Relaxed structures: SrPdS2O

In SrPdS2O, every Sr atom was replaced by Ca or Ba. Each began in the structure of SrPdS2O, and the atoms and the lattice relaxed within its symmetry.

SrPdS2O (Cmcm), unstable to distortion according to a learned potential, relaxed in r2SCAN+D3(BJ)-ATM:
{"group": "Cmcm", "cell": {"a": 5.143, "b": 11.936, "c": 6.006}, "sites": [["O", "4c", 0, 0.1119, 0.25], ["Pd", "4a", 0, 0, 0], ["S", "8g", 0.2215, 0.3768, 0.25], ["Sr", "4c", 0, 0.355, 0.75]]}

CaPdS2O (Cmcm), unstable to distortion according to a learned potential, relaxed in PBEsol:
{"group": "Cmcm", "cell": {"a": 4.845, "b": 11.706, "c": 5.965}, "sites": [["Ca", "4c", 0, 0.3542, 0.75], ["O", "4c", 0, 0.1169, 0.25], ["Pd", "4a", 0, 0, 0], ["S", "8g", 0.2295, 0.3695, 0.25]]}

CaPdS2O (Cmcm), unstable to distortion according to a learned potential, relaxed in r2SCAN+D3(BJ)-ATM:
{"group": "Cmcm", "cell": {"a": 4.916, "b": 11.867, "c": 5.909}, "sites": [["Ca", "4c", 0, 0.3522, 0.75], ["O", "4c", 0, 0.1145, 0.25], ["Pd", "4a", 0, 0, 0], ["S", "8g", 0.2262, 0.3671, 0.25]]}

BaPdS2O (Cmcm), unstable to distortion according to a learned potential, relaxed in PBEsol:
{"group": "Cmcm", "cell": {"a": 5.295, "b": 12.111, "c": 6.088}, "sites": [["Ba", "4c", 0, 0.3527, 0.75], ["O", "4c", 0, 0.1095, 0.25], ["Pd", "4a", 0, 0, 0], ["S", "8g", 0.2219, 0.3899, 0.25]]}

BaPdS2O (Cmcm), unstable to distortion according to a learned potential, relaxed in r2SCAN+D3(BJ)-ATM:
{"group": "Cmcm", "cell": {"a": 5.351, "b": 12.247, "c": 6.109}, "sites": [["Ba", "4c", 0, 0.3511, 0.75], ["O", "4c", 0, 0.108, 0.25], ["Pd", "4a", 0, 0, 0], ["S", "8g", 0.2176, 0.3888, 0.25]]}

CaPdS2O (Cmcm), held on the lattice of SrPdS2O, relaxed in r2SCAN:
{"group": "Cmcm", "cell": {"a": 5.151, "b": 12.041, "c": 6.036}, "sites": [["Ca", "4c", 0, 0.3509, 0.75], ["O", "4c", 0, 0.1106, 0.25], ["Pd", "4a", 0, 0, 0], ["S", "8g", 0.2234, 0.3726, 0.25]]}

CaPdS2O (Cmcm), held on the lattice of SrPdS2O, relaxed in PBEsol:
{"group": "Cmcm", "cell": {"a": 5.077, "b": 11.828, "c": 6.018}, "sites": [["Ca", "4c", 0, 0.3537, 0.75], ["O", "4c", 0, 0.1138, 0.25], ["Pd", "4a", 0, 0, 0], ["S", "8g", 0.227, 0.3743, 0.25]]}

CaPdS2O (Cmcm), held on the lattice of SrPdS2O, relaxed in r2SCAN+D3(BJ)-ATM:
{"group": "Cmcm", "cell": {"a": 5.143, "b": 11.937, "c": 6.006}, "sites": [["Ca", "4c", 0, 0.3513, 0.75], ["O", "4c", 0, 0.112, 0.25], ["Pd", "4a", 0, 0, 0], ["S", "8g", 0.2233, 0.3722, 0.25]]}
